Relaxed point defects in BiTaO4 (Pnna)

Each is one defect in a periodic cell, named by the atoms that it adds and removes. Nearby atoms may have rearranged, and its site needn't be the most stable one. Unless it was free, the lattice is the bulk crystal's, which may come from another functional.

One interstitial Fe atom (Bi16FeO64Ta16, atomic moments summing to 2 μB), loosely relaxed in r2SCAN:
97
Lattice="11.3192 0 0 5.6596 0 -9.9692 0 11.8009 0" pbc="T T T"
O 16.238 3.624 -9.913
O 6.557 8.206 -9.884
O 12.236 8.198 -9.896
O 10.596 3.621 -9.844
O 10.868 10.624 -9.554
O 8.994 1.143 -9.515
O 14.655 1.142 -9.544
O 16.55 10.66 -9.54
Bi 13.136 6.028 -9.163
Bi 12.778 0.025 -8.866
Ta 16.226 8.869 -8.769
Bi 7.11 11.788 -8.848
Ta 14.927 2.937 -8.698
Fe 10.816 5.218 -8.709
Ta 10.546 8.841 -8.741
Ta 9.184 2.914 -8.632
Bi 7.033 5.907 -8.554
O 5.125 7.028 -7.973
O 14.567 4.663 -7.863
O 10.601 7.018 -7.917
O 8.957 4.738 -7.821
O 13.267 2.267 -7.593
O 9.197 9.461 -7.571
O 7.611 2.283 -7.54
O 12.038 9.448 -7.485
O 6.404 9.494 -7.459
O 14.911 9.492 -7.547
O 4.811 2.265 -7.39
O 10.423 2.254 -7.342
O 13.647 7.058 -7.159
O 6.086 4.729 -7.034
O 11.65 4.71 -6.948
O 7.916 7.017 -6.941
Bi 4.145 5.916 -6.391
Ta 13.384 8.804 -6.304
Ta 6.399 2.969 -6.181
Ta 12.088 3.011 -6.249
Bi 9.801 6.046 -6.167
Ta 7.705 8.895 -6.228
Bi 4.265 0.01 -6.123
Bi 9.973 0.078 -6.1
O 13.699 10.635 -5.497
O 6.165 1.15 -5.413
O 11.823 1.15 -5.425
O 8.041 10.648 -5.43
O 3.672 8.184 -5.091
O 9.374 8.205 -5.133
O 7.735 3.59 -4.991
O 13.403 3.606 -5.011
O 12.179 8.19 -4.954
O 10.587 3.536 -4.866
O 4.899 3.575 -4.947
O 6.517 8.235 -4.884
O 3.344 1.15 -4.551
O 5.205 10.645 -4.576
O 10.895 10.643 -4.578
O 9 1.146 -4.52
Bi 7.11 0.002 -3.874
Bi 12.794 11.781 -3.921
Ta 4.87 8.876 -3.783
Ta 10.584 8.877 -3.775
Ta 3.572 2.96 -3.71
Ta 9.263 2.956 -3.693
Bi 12.721 5.881 -3.659
Bi 7.032 5.911 -3.595
O 3.29 4.764 -2.971
O 10.811 7.042 -3.043
O 8.921 4.742 -2.897
O 5.171 7.088 -2.922
O 1.967 2.311 -2.564
O 7.6 2.268 -2.572
O 3.568 9.535 -2.56
O 9.227 9.513 -2.597
O 6.386 9.536 -2.475
O 12.06 9.481 -2.481
O 4.776 2.341 -2.358
O 10.43 2.293 -2.329
O 11.806 4.73 -2.084
O 2.303 7.08 -2.118
O 8.002 7.087 -2.086
O 6.107 4.758 -2.038
Bi 4.203 5.977 -1.381
Bi 9.925 5.952 -1.41
Ta 6.43 2.96 -1.255
Ta 2.077 8.859 -1.266
Ta 7.729 8.921 -1.305
Ta 0.768 2.977 -1.226
Bi 4.27 0.002 -1.111
Bi 9.97 0.042 -1.133
O 2.382 10.647 -0.454
O 8.039 10.684 -0.491
O 0.516 1.164 -0.413
O 6.141 1.18 -0.408
O 3.737 8.192 -0.187
O 9.401 8.285 -0.175
O 7.775 3.601 -0.068
O 2.088 3.603 -0.001

One interstitial Fe atom (Bi16FeO64Ta16, charge -2, atomic moments summing to 2.2 μB), loosely relaxed in r2SCAN:
97
Lattice="11.3192 0 0 5.6596 0 -9.9692 0 11.8009 0" pbc="T T T"
O 10.55 3.502 -9.924
O 7.693 3.573 -9.895
O 16.201 3.618 -9.923
O 6.586 8.22 -9.875
O 12.243 8.175 -9.924
O 10.888 10.615 -9.574
O 16.558 10.648 -9.566
O 9.001 1.117 -9.487
O 14.662 1.124 -9.517
Bi 13.098 5.945 -9.211
Bi 12.763 11.798 -8.863
Fe 10.634 5.096 -8.789
Ta 16.243 8.866 -8.778
Bi 7.122 11.779 -8.838
Ta 14.916 2.927 -8.691
Ta 10.563 8.824 -8.732
Ta 9.18 2.914 -8.614
Bi 7.118 5.89 -8.586
O 5.13 7.024 -8.019
O 14.552 4.658 -7.861
O 10.554 7.047 -7.901
O 8.885 4.69 -7.669
O 13.261 2.271 -7.568
O 9.203 9.521 -7.619
O 14.922 9.511 -7.575
O 7.61 2.23 -7.496
O 6.407 9.514 -7.489
O 12.062 9.455 -7.522
O 4.809 2.281 -7.376
O 10.433 2.255 -7.328
O 13.667 7.074 -7.205
O 6.093 4.728 -7.039
O 7.924 7.051 -6.971
O 11.603 4.729 -6.926
Bi 4.163 5.932 -6.439
Ta 13.404 8.798 -6.323
Ta 7.728 8.914 -6.262
Ta 6.407 2.989 -6.176
Ta 12.079 3.022 -6.236
Bi 9.825 6.038 -6.151
Bi 4.276 0.025 -6.116
Bi 9.979 0.088 -6.09
O 13.703 10.648 -5.527
O 8.037 10.696 -5.479
O 6.143 1.186 -5.372
O 11.82 1.179 -5.388
O 9.372 8.271 -5.159
O 3.685 8.201 -5.129
O 7.728 3.592 -4.954
O 13.397 3.605 -5.001
O 12.191 8.231 -4.977
O 4.893 3.612 -4.944
O 6.535 8.308 -4.93
O 10.583 3.554 -4.841
O 3.327 1.166 -4.571
O 5.217 10.665 -4.574
O 10.911 10.652 -4.585
O 9.01 1.165 -4.52
Bi 7.119 0.009 -3.878
Bi 12.81 11.774 -3.924
Ta 4.882 8.86 -3.793
Ta 10.578 8.862 -3.771
Ta 3.579 2.989 -3.697
Ta 9.259 2.978 -3.659
Bi 7.043 5.902 -3.593
Bi 12.723 5.858 -3.625
O 10.792 7.048 -3.089
O 5.241 7.124 -3.015
O 3.258 4.71 -2.905
O 8.933 4.728 -2.822
O 7.631 2.226 -2.558
O 3.553 9.538 -2.587
O 9.215 9.555 -2.613
O 1.991 2.266 -2.523
O 12.034 9.509 -2.469
O 6.379 9.565 -2.467
O 4.819 2.286 -2.41
O 10.445 2.269 -2.324
O 11.834 4.691 -2.08
O 2.236 7.105 -2.111
O 8.029 7.125 -2.138
O 6.168 4.73 -2.042
Ta 6.42 2.94 -1.275
Bi 9.857 6 -1.266
Ta 2.072 8.867 -1.292
Ta 7.727 8.925 -1.319
Ta 0.766 2.968 -1.229
Bi 4.23 6.036 -1.21
Bi 4.273 0.002 -1.111
Bi 9.972 0.042 -1.131
O 2.385 10.653 -0.462
O 8.052 10.665 -0.467
O 6.163 1.139 -0.429
O 0.506 1.152 -0.396
O 3.758 8.204 -0.211
O 9.427 8.284 -0.208
O 7.735 3.548 -0.031

One interstitial Fe atom (Bi16FeO64Ta16, charge -4, atomic moments summing to 2.1 μB), loosely relaxed in r2SCAN:
97
Lattice="11.3192 0 0 5.6596 0 -9.9692 0 11.8009 0" pbc="T T T"
O 12.251 8.222 -9.956
O 7.69 3.553 -9.869
O 13.362 3.581 -9.865
O 6.581 8.186 -9.894
O 10.542 3.642 -9.777
O 14.663 1.124 -9.558
O 10.924 10.644 -9.612
O 16.537 10.648 -9.592
O 8.984 1.138 -9.456
Bi 13.059 5.981 -9.098
Bi 7.444 5.929 -8.958
Bi 12.78 11.732 -8.887
Ta 16.2 8.823 -8.78
Bi 7.079 11.754 -8.839
Ta 14.902 2.91 -8.69
Ta 10.557 8.846 -8.712
Fe 10.689 5.245 -8.565
Ta 9.198 2.908 -8.543
O 10.617 7.103 -8.075
O 14.671 4.682 -7.891
O 4.991 7.145 -7.906
O 8.915 4.637 -7.622
O 9.188 9.616 -7.627
O 14.844 9.557 -7.636
O 12.03 9.511 -7.494
O 6.378 9.565 -7.536
O 7.654 2.207 -7.438
O 13.412 2.169 -7.445
O 4.888 2.3 -7.434
O 10.488 2.204 -7.328
O 8.006 7.14 -7.158
O 13.553 7.072 -7.178
O 11.919 4.556 -7.148
O 6.11 4.775 -6.81
Bi 4.247 5.898 -6.392
Ta 13.405 8.801 -6.334
Ta 7.691 8.877 -6.348
Ta 6.389 3.003 -6.18
Ta 12.128 2.979 -6.231
Bi 9.963 0.046 -6.122
Bi 4.237 0.064 -6.106
Bi 9.5 6.031 -5.739
O 8.021 10.667 -5.501
O 13.684 10.662 -5.512
O 11.803 1.131 -5.369
O 6.104 1.166 -5.375
O 3.672 8.224 -5.191
O 9.361 8.303 -5.169
O 6.506 8.228 -5.015
O 4.838 3.506 -4.914
O 7.666 3.516 -4.858
O 10.524 3.598 -4.935
O 13.355 3.589 -4.9
O 12.218 8.277 -4.924
O 10.879 10.641 -4.59
O 5.227 10.655 -4.642
O 3.326 1.142 -4.486
O 9 1.136 -4.542
Bi 7.071 11.74 -3.917
Bi 12.807 11.77 -3.897
Bi 7.083 5.828 -3.825
Ta 4.847 8.837 -3.799
Ta 10.602 8.878 -3.8
Ta 9.272 2.908 -3.69
Ta 3.562 2.991 -3.62
Bi 12.771 5.847 -3.647
O 10.75 6.989 -3.135
O 5.141 7.189 -3.014
O 3.266 4.728 -2.855
O 8.938 4.658 -2.833
O 3.494 9.605 -2.655
O 9.233 9.537 -2.626
O 6.404 9.559 -2.555
O 1.999 2.252 -2.469
O 7.713 2.209 -2.444
O 10.536 2.255 -2.423
O 11.985 9.522 -2.445
O 4.809 2.318 -2.307
O 8 7.078 -2.201
O 2.233 7.162 -2.169
O 6.226 4.687 -1.95
O 11.838 4.747 -2.036
Bi 9.888 5.95 -1.418
Ta 7.727 8.858 -1.387
Ta 2.081 8.891 -1.312
Ta 0.749 2.953 -1.19
Ta 6.452 2.98 -1.242
Bi 9.94 11.795 -1.157
Bi 4.281 0.068 -1.083
Bi 4.253 6.081 -1.087
O 8.04 10.661 -0.551
O 2.355 10.687 -0.476
O 0.49 1.162 -0.393
O 6.113 1.185 -0.327
O 3.759 8.317 -0.26
O 9.4 8.262 -0.237
O 10.491 3.557 -0.038

One interstitial Fe atom (Bi16FeO64Ta16, charge -3, atomic moments summing to 3 μB), loosely relaxed in r2SCAN:
97
Lattice="11.3192 0 0 5.6596 0 -9.9692 0 11.8009 0" pbc="T T T"
O 7.705 3.603 -9.877
O 10.538 3.575 -9.854
O 13.372 3.556 -9.922
O 6.574 8.256 -9.863
O 14.653 1.134 -9.57
O 10.888 10.643 -9.603
O 16.535 10.653 -9.565
O 8.977 1.158 -9.468
Bi 13.115 5.927 -9.223
Bi 12.744 11.747 -8.914
Bi 7.115 0.012 -8.849
Ta 16.236 8.866 -8.793
Ta 14.919 2.903 -8.701
Ta 10.534 8.794 -8.728
Ta 9.202 2.961 -8.557
Fe 10.724 5.161 -8.616
Bi 7.113 5.894 -8.512
O 10.522 7.057 -8.095
O 5.138 7.03 -7.991
O 14.627 4.659 -7.885
O 8.883 4.712 -7.647
O 9.165 9.549 -7.608
O 14.913 9.528 -7.581
O 7.638 2.24 -7.455
O 13.389 2.193 -7.474
O 4.891 2.264 -7.458
O 12.053 9.445 -7.535
O 6.358 9.54 -7.45
O 10.451 2.201 -7.31
O 13.682 7.072 -7.2
O 11.798 4.557 -7.092
O 6.127 4.768 -6.967
O 7.95 7.114 -6.994
Bi 4.161 5.927 -6.406
Ta 13.407 8.797 -6.345
Ta 7.703 8.94 -6.268
Ta 6.382 2.953 -6.167
Ta 12.114 2.974 -6.234
Bi 4.246 0.003 -6.133
Bi 9.964 0.083 -6.085
Bi 9.657 6.074 -5.747
O 13.699 10.652 -5.537
O 11.792 1.136 -5.352
O 6.128 1.163 -5.382
O 8.01 10.683 -5.425
O 9.378 8.322 -5.161
O 3.703 8.197 -5.147
O 4.809 3.542 -5.028
O 12.238 8.281 -4.953
O 7.649 3.549 -4.884
O 10.511 3.614 -4.896
O 13.338 3.605 -4.911
O 6.535 8.205 -4.91
O 3.326 1.145 -4.556
O 10.914 10.642 -4.588
O 5.206 10.652 -4.601
O 8.986 1.155 -4.508
Bi 7.073 -0.001 -3.85
Bi 7.247 5.885 -3.908
Bi 12.809 11.736 -3.908
Ta 4.865 8.852 -3.778
Ta 10.609 8.872 -3.759
Ta 3.556 2.962 -3.697
Bi 12.72 5.888 -3.669
Ta 9.272 2.943 -3.645
O 10.76 6.986 -3.232
O 3.354 4.76 -2.962
O 8.891 4.656 -2.763
O 5.082 7.202 -2.841
O 3.508 9.59 -2.645
O 9.261 9.575 -2.594
O 7.663 2.21 -2.49
O 2.047 2.264 -2.473
O 12.03 9.482 -2.461
O 6.403 9.587 -2.536
O 4.842 2.331 -2.422
O 10.512 2.255 -2.382
O 8.056 7.142 -2.243
O 11.884 4.669 -2.135
O 2.234 7.089 -2.103
O 6.119 4.751 -1.914
Bi 4.294 5.951 -1.357
Ta 7.721 8.878 -1.379
Ta 6.423 2.984 -1.261
Bi 9.817 5.975 -1.277
Ta 2.106 8.854 -1.274
Bi 9.96 0.016 -1.154
Ta 0.785 2.994 -1.209
Bi 4.25 0.049 -1.09
O 2.354 10.684 -0.478
O 8.044 10.667 -0.536
O 0.498 1.175 -0.395
O 6.109 1.187 -0.382
O 3.737 8.279 -0.257
O 9.399 8.277 -0.194
O 10.525 3.63 -0.009
O 6.576 8.194 -0.013

One interstitial Fe atom (Bi16FeO64Ta16, charge -1, atomic moments summing to 3 μB), loosely relaxed in r2SCAN:
97
Lattice="11.3192 0 0 5.6596 0 -9.9692 0 11.8009 0" pbc="T T T"
O 10.551 3.533 -9.925
O 7.725 3.606 -9.939
O 16.221 3.635 -9.914
O 6.581 8.225 -9.865
O 12.249 8.201 -9.908
O 10.87 10.627 -9.551
O 8.992 1.132 -9.51
O 14.662 1.13 -9.526
O 16.562 10.662 -9.547
Bi 13.153 5.985 -9.221
Bi 12.769 0.005 -8.861
Bi 7.127 -0.001 -8.842
Ta 16.238 8.882 -8.771
Ta 14.924 2.929 -8.693
Fe 10.793 5.121 -8.733
Ta 10.546 8.824 -8.734
Ta 9.186 2.925 -8.626
Bi 7.036 5.904 -8.554
O 5.119 7.025 -7.996
O 14.56 4.65 -7.854
O 10.556 7.043 -7.902
O 8.904 4.739 -7.768
O 13.264 2.264 -7.575
O 9.182 9.48 -7.592
O 14.915 9.519 -7.566
O 7.604 2.265 -7.525
O 12.045 9.454 -7.504
O 4.814 2.265 -7.386
O 6.388 9.504 -7.446
O 10.419 2.248 -7.331
O 13.681 7.079 -7.192
O 6.08 4.731 -7.036
O 11.61 4.7 -6.926
O 7.897 7.035 -6.943
Bi 4.138 5.924 -6.406
Ta 13.393 8.801 -6.324
Ta 6.406 2.973 -6.181
Ta 12.079 3.009 -6.239
Bi 9.793 6.042 -6.174
Ta 7.71 8.906 -6.23
Bi 4.27 0.013 -6.127
Bi 9.97 0.082 -6.09
O 13.704 10.642 -5.516
O 6.16 1.163 -5.396
O 11.817 1.157 -5.407
O 8.033 10.669 -5.439
O 3.686 8.196 -5.107
O 9.368 8.237 -5.146
O 4.894 3.583 -4.959
O 7.733 3.597 -4.973
O 13.393 3.608 -5.002
O 12.193 8.218 -4.971
O 6.526 8.248 -4.877
O 10.584 3.537 -4.84
O 3.333 1.156 -4.573
O 10.911 10.644 -4.587
O 5.201 10.651 -4.573
O 9.005 1.156 -4.508
Bi 7.118 0.02 -3.864
Bi 12.796 11.763 -3.926
Ta 4.879 8.878 -3.787
Ta 10.578 8.863 -3.772
Ta 3.573 2.964 -3.716
Ta 9.261 2.976 -3.66
Bi 7.059 5.903 -3.588
Bi 12.702 5.886 -3.645
O 10.807 7.05 -3.094
O 3.309 4.755 -2.968
O 5.179 7.087 -2.918
O 8.92 4.739 -2.833
O 7.601 2.243 -2.575
O 3.56 9.532 -2.577
O 9.223 9.55 -2.608
O 1.992 2.29 -2.544
O 12.055 9.481 -2.475
O 6.379 9.55 -2.469
O 4.801 2.303 -2.407
O 10.431 2.282 -2.31
O 11.84 4.688 -2.108
O 2.296 7.079 -2.108
O 8.027 7.124 -2.123
O 6.124 4.75 -2.039
Bi 4.215 5.979 -1.373
Ta 6.418 2.939 -1.265
Bi 9.902 6 -1.288
Ta 2.08 8.863 -1.271
Ta 7.732 8.935 -1.312
Ta 0.776 2.983 -1.232
Bi 4.271 0.001 -1.108
Bi 9.98 0.049 -1.13
O 2.384 10.649 -0.458
O 8.045 10.686 -0.484
O 0.515 1.164 -0.4
O 6.153 1.152 -0.423
O 3.756 8.196 -0.208
O 9.428 8.304 -0.198
O 7.753 3.548 -0.054

One interstitial Fe atom (Bi16FeO64Ta16, charge +1, atomic moments summing to 3 μB), loosely relaxed in r2SCAN:
97
Lattice="11.3192 0 0 5.6596 0 -9.9692 0 11.8009 0" pbc="T T T"
O 13.289 3.625 -9.935
O 6.49 8.216 -9.941
O 12.14 8.217 -9.934
O 8.975 1.161 -9.511
O 14.62 1.152 -9.511
O 10.843 10.653 -9.548
O 16.533 10.662 -9.525
Bi 12.71 11.794 -8.852
Bi 7.112 11.737 -8.826
Fe 6.109 2.929 -8.731
Ta 9.277 2.965 -8.725
Ta 14.776 2.964 -8.726
Ta 10.547 8.865 -8.73
Ta 16.226 8.863 -8.729
Bi 12.714 5.938 -8.6
Bi 7.117 5.989 -8.621
O 8.979 4.772 -7.944
O 14.622 4.78 -7.947
O 5.219 7.068 -7.923
O 10.848 7.08 -7.902
O 7.681 2.349 -7.463
O 13.288 2.31 -7.518
O 6.489 9.519 -7.509
O 9.3 9.517 -7.45
O 12.139 9.519 -7.516
O 10.504 2.314 -7.44
O 14.98 9.501 -7.444
O 4.75 2.323 -7.345
O 6.116 4.673 -7.162
O 11.797 4.765 -7.042
O 8.011 7.061 -7.015
O 13.688 7.068 -7.047
Bi 4.247 5.922 -6.398
Bi 9.903 5.905 -6.364
Ta 12.062 2.978 -6.21
Ta 7.737 8.868 -6.221
Ta 13.388 8.867 -6.246
Bi 9.908 0.034 -6.102
Ta 6.387 2.966 -6.09
Bi 4.259 11.797 -6.108
O 6.152 1.163 -5.384
O 11.79 1.177 -5.412
O 8.027 10.658 -5.409
O 13.695 10.662 -5.441
O 10.503 3.625 -5.02
O 13.354 3.613 -4.963
O 4.887 3.67 -4.954
O 3.647 8.202 -5.015
O 9.31 8.213 -5.018
O 12.148 8.224 -4.954
O 7.696 3.68 -4.931
O 6.481 8.22 -4.947
O 3.32 1.182 -4.582
O 8.942 1.192 -4.572
O 10.854 10.665 -4.559
O 5.198 10.659 -4.537
Bi 12.743 11.794 -3.888
Bi 7.089 11.768 -3.841
Ta 3.579 2.958 -3.736
Ta 9.24 2.972 -3.744
Ta 4.896 8.856 -3.746
Ta 10.556 8.875 -3.744
Bi 7.087 5.937 -3.594
Bi 12.754 5.967 -3.642
O 3.286 4.744 -2.919
O 8.986 4.753 -2.906
O 5.201 7.071 -2.921
O 10.865 7.077 -2.942
O 2.047 2.257 -2.54
O 4.85 2.304 -2.469
O 7.7 2.321 -2.518
O 10.549 2.26 -2.531
O 3.656 9.511 -2.457
O 6.488 9.517 -2.526
O 9.311 9.522 -2.46
O 12.139 9.521 -2.533
O 6.13 4.752 -2.073
O 11.812 4.766 -2.104
O 2.366 7.073 -2.07
O 8.035 7.068 -2.037
Ta 12.047 2.969 -1.389
Bi 4.247 5.9 -1.387
Bi 9.918 5.941 -1.378
Ta 6.404 2.953 -1.273
Ta 2.077 8.867 -1.268
Ta 7.728 8.868 -1.244
Bi 4.241 0.028 -1.121
Bi 9.908 0.004 -1.088
O 2.356 10.667 -0.463
O 6.14 1.163 -0.447
O 8.033 10.659 -0.428
O 0.46 1.244 -0.336
O 10.42 3.603 -0.128
O 2.013 3.585 -0.006
O 4.844 3.61 -0.046
O 3.636 8.204 -0.026
O 9.317 8.219 -0.032

One interstitial Fe atom (Bi16FeO64Ta16, charge +3, atomic moments summing to 2.9 μB), loosely relaxed in r2SCAN:
97
Lattice="11.3192 0 0 5.6596 0 -9.9692 0 11.8009 0" pbc="T T T"
O 7.556 3.593 -9.87
O 16.192 3.563 -9.898
O 6.492 8.238 -9.946
O 12.135 8.219 -9.937
O 10.844 10.654 -9.55
O 8.983 1.184 -9.529
O 14.595 1.171 -9.531
O 16.547 10.669 -9.497
Bi 12.69 11.769 -8.851
Bi 7.158 11.667 -8.821
Fe 6.195 2.966 -8.727
Ta 9.311 2.965 -8.725
Ta 14.606 2.963 -8.724
Ta 10.54 8.865 -8.73
Ta 16.214 8.865 -8.728
Bi 12.689 5.962 -8.6
Bi 7.158 6.066 -8.629
O 8.982 4.749 -7.928
O 14.594 4.76 -7.927
O 5.229 7.063 -7.949
O 10.845 7.08 -7.898
O 7.554 2.338 -7.585
O 4.868 2.369 -7.554
O 13.296 2.295 -7.477
O 6.487 9.498 -7.497
O 9.29 9.524 -7.457
O 12.132 9.518 -7.509
O 10.473 2.311 -7.406
O 14.978 9.513 -7.439
O 6.148 4.661 -7.221
O 13.698 7.07 -7.061
O 11.797 4.744 -7.044
O 8.029 7.063 -6.991
Bi 9.905 5.911 -6.355
Bi 4.244 5.954 -6.419
Ta 12.019 2.987 -6.152
Ta 13.372 8.849 -6.24
Ta 7.743 8.877 -6.206
Bi 9.924 0.012 -6.091
Bi 4.232 11.743 -6.119
Ta 6.375 3.011 -6.05
O 6.159 1.196 -5.433
O 11.797 1.172 -5.397
O 13.703 10.641 -5.429
O 8.039 10.664 -5.405
O 10.522 3.628 -4.975
O 4.859 3.66 -5.022
O 7.734 3.674 -4.971
O 3.658 8.189 -5.03
O 9.321 8.207 -5.011
O 13.342 3.601 -4.941
O 6.499 8.21 -4.926
O 12.152 8.191 -4.945
O 3.327 1.178 -4.586
O 8.965 1.2 -4.562
O 10.873 10.649 -4.559
O 5.209 10.654 -4.576
Bi 12.744 11.747 -3.877
Bi 7.082 11.779 -3.861
Ta 3.562 2.951 -3.758
Ta 4.895 8.859 -3.759
Ta 9.221 2.978 -3.721
Ta 10.554 8.871 -3.731
Bi 7.085 5.983 -3.604
Bi 12.739 5.953 -3.621
O 3.304 4.734 -2.932
O 8.985 4.749 -2.894
O 5.216 7.085 -2.919
O 10.868 7.077 -2.905
O 7.677 2.326 -2.552
O 2.074 2.262 -2.512
O 4.86 2.304 -2.503
O 10.516 2.265 -2.46
O 3.659 9.513 -2.472
O 6.485 9.547 -2.529
O 9.315 9.531 -2.453
O 12.151 9.528 -2.546
O 11.817 4.732 -2.054
O 6.131 4.754 -2.092
O 2.372 7.065 -2.074
O 8.039 7.086 -2.047
Ta 12.033 2.919 -1.433
Bi 4.258 5.919 -1.398
Bi 9.889 5.989 -1.361
Ta 6.364 2.945 -1.329
Ta 2.082 8.857 -1.282
Ta 7.712 8.884 -1.249
Bi 4.251 0.021 -1.131
Bi 9.909 11.777 -1.064
O 2.375 10.666 -0.486
O 6.142 1.183 -0.444
O 8.045 10.658 -0.416
O 0.491 1.268 -0.262
O 4.824 3.613 -0.069
O 7.648 3.639 -0.017
O 3.631 8.199 -0.026
O 9.318 8.212 -0.04
